Relaxed structures: Zr2NiAsP

In Zr2NiAsP, every As atom was replaced by Sb or Bi. Each began in the structure of Zr2NiAsP, and the atoms and the lattice relaxed within its symmetry.

Zr2NiAsP (P63/mmc), relaxed in PBEsol (VASP):
{"group": "P6_3/mmc", "cell": {"a": 3.785, "c": 13.168}, "sites": [["As", "2a", 0, 0, 0], ["Ni", "2b", 0, 0, 0.25], ["P", "2c", "1/3", "2/3", 0.25], ["Zr", "4f", "1/3", "2/3", 0.616]]}

Zr2NiAsP (P63/mmc), relaxed in vdW-DF3-opt2 (Quantum ESPRESSO):
{"group": "P6_3/mmc", "cell": {"a": 3.805, "c": 13.266}, "sites": [["As", "2a", 0, 0, 0], ["Ni", "2b", 0, 0, 0.25], ["P", "2c", "1/3", "2/3", 0.25], ["Zr", "4f", "1/3", "2/3", 0.6162]]}

Zr2NiSbP (P63/mmc), relaxed in PBEsol (VASP):
{"group": "P6_3/mmc", "cell": {"a": 3.82, "c": 14.236}, "sites": [["Ni", "2b", 0, 0, 0.25], ["P", "2c", "1/3", "2/3", 0.25], ["Sb", "2a", 0, 0, 0], ["Zr", "4f", "1/3", "2/3", 0.6302]]}

Zr2NiSbP (P63/mmc), relaxed in vdW-DF3-opt2 (Quantum ESPRESSO):
{"group": "P6_3/mmc", "cell": {"a": 3.846, "c": 14.275}, "sites": [["Ni", "2b", 0, 0, 0.25], ["P", "2c", "1/3", "2/3", 0.25], ["Sb", "2a", 0, 0, 0], ["Zr", "4f", "1/3", "2/3", 0.63]]}

Zr2NiBiP (P63/mmc), relaxed in PBEsol (VASP):
{"group": "P6_3/mmc", "cell": {"a": 3.784, "c": 15.023}, "sites": [["Bi", "2a", 0, 0, 0], ["Ni", "2b", 0, 0, 0.25], ["P", "2c", "1/3", "2/3", 0.25], ["Zr", "4f", "1/3", "2/3", 0.6365]]}

Zr2NiBiP (P63/mmc), relaxed in vdW-DF3-opt2 (Quantum ESPRESSO):
{"group": "P6_3/mmc", "cell": {"a": 3.815, "c": 15.019}, "sites": [["Bi", "2a", 0, 0, 0], ["Ni", "2b", 0, 0, 0.25], ["P", "2c", "1/3", "2/3", 0.25], ["Zr", "4f", "1/3", "2/3", 0.6361]]}

Zr2NiSbP (P63/mmc), held on the lattice of Zr2NiAsP, relaxed in r2SCAN (VASP):
{"group": "P6_3/mmc", "cell": {"a": 3.794, "c": 13.417}, "sites": [["Ni", "2b", 0, 0, 0.25], ["P", "2c", "1/3", "2/3", 0.25], ["Sb", "2a", 0, 0, 0], ["Zr", "4f", "1/3", "2/3", 0.6278]]}

Zr2NiSbP (P63/mmc), held on the lattice of Zr2NiAsP, relaxed in PBEsol (VASP):
{"group": "P6_3/mmc", "cell": {"a": 3.785, "c": 13.168}, "sites": [["Ni", "2b", 0, 0, 0.25], ["P", "2c", "1/3", "2/3", 0.25], ["Sb", "2a", 0, 0, 0], ["Zr", "4f", "1/3", "2/3", 0.6272]]}

Zr2NiSbP (P63/mmc), held on the lattice of Zr2NiAsP, relaxed in vdW-DF3-opt2 (Quantum ESPRESSO):
{"group": "P6_3/mmc", "cell": {"a": 3.805, "c": 13.266}, "sites": [["Ni", "2b", 0, 0, 0.25], ["P", "2c", "1/3", "2/3", 0.25], ["Sb", "2a", 0, 0, 0], ["Zr", "4f", "1/3", "2/3", 0.6273]]}
